Relaxed structures from a DFT study of Ta2C (P-3m1)

They can include metastable forms and reference structures, such as a clean host or a free molecule. Learned potentials proposed many of the starting structures, and made any amorphous part.

A crystal (1 C and 2 Ta atoms), relaxed in rev-vdW-DF2:
3
Lattice="3.1113 0 0 -1.5557 2.6945 0 0 0 4.9429" pbc="T T T"
C 0 0 0
Ta 0 1.796 1.254
Ta 1.556 0.898 3.689
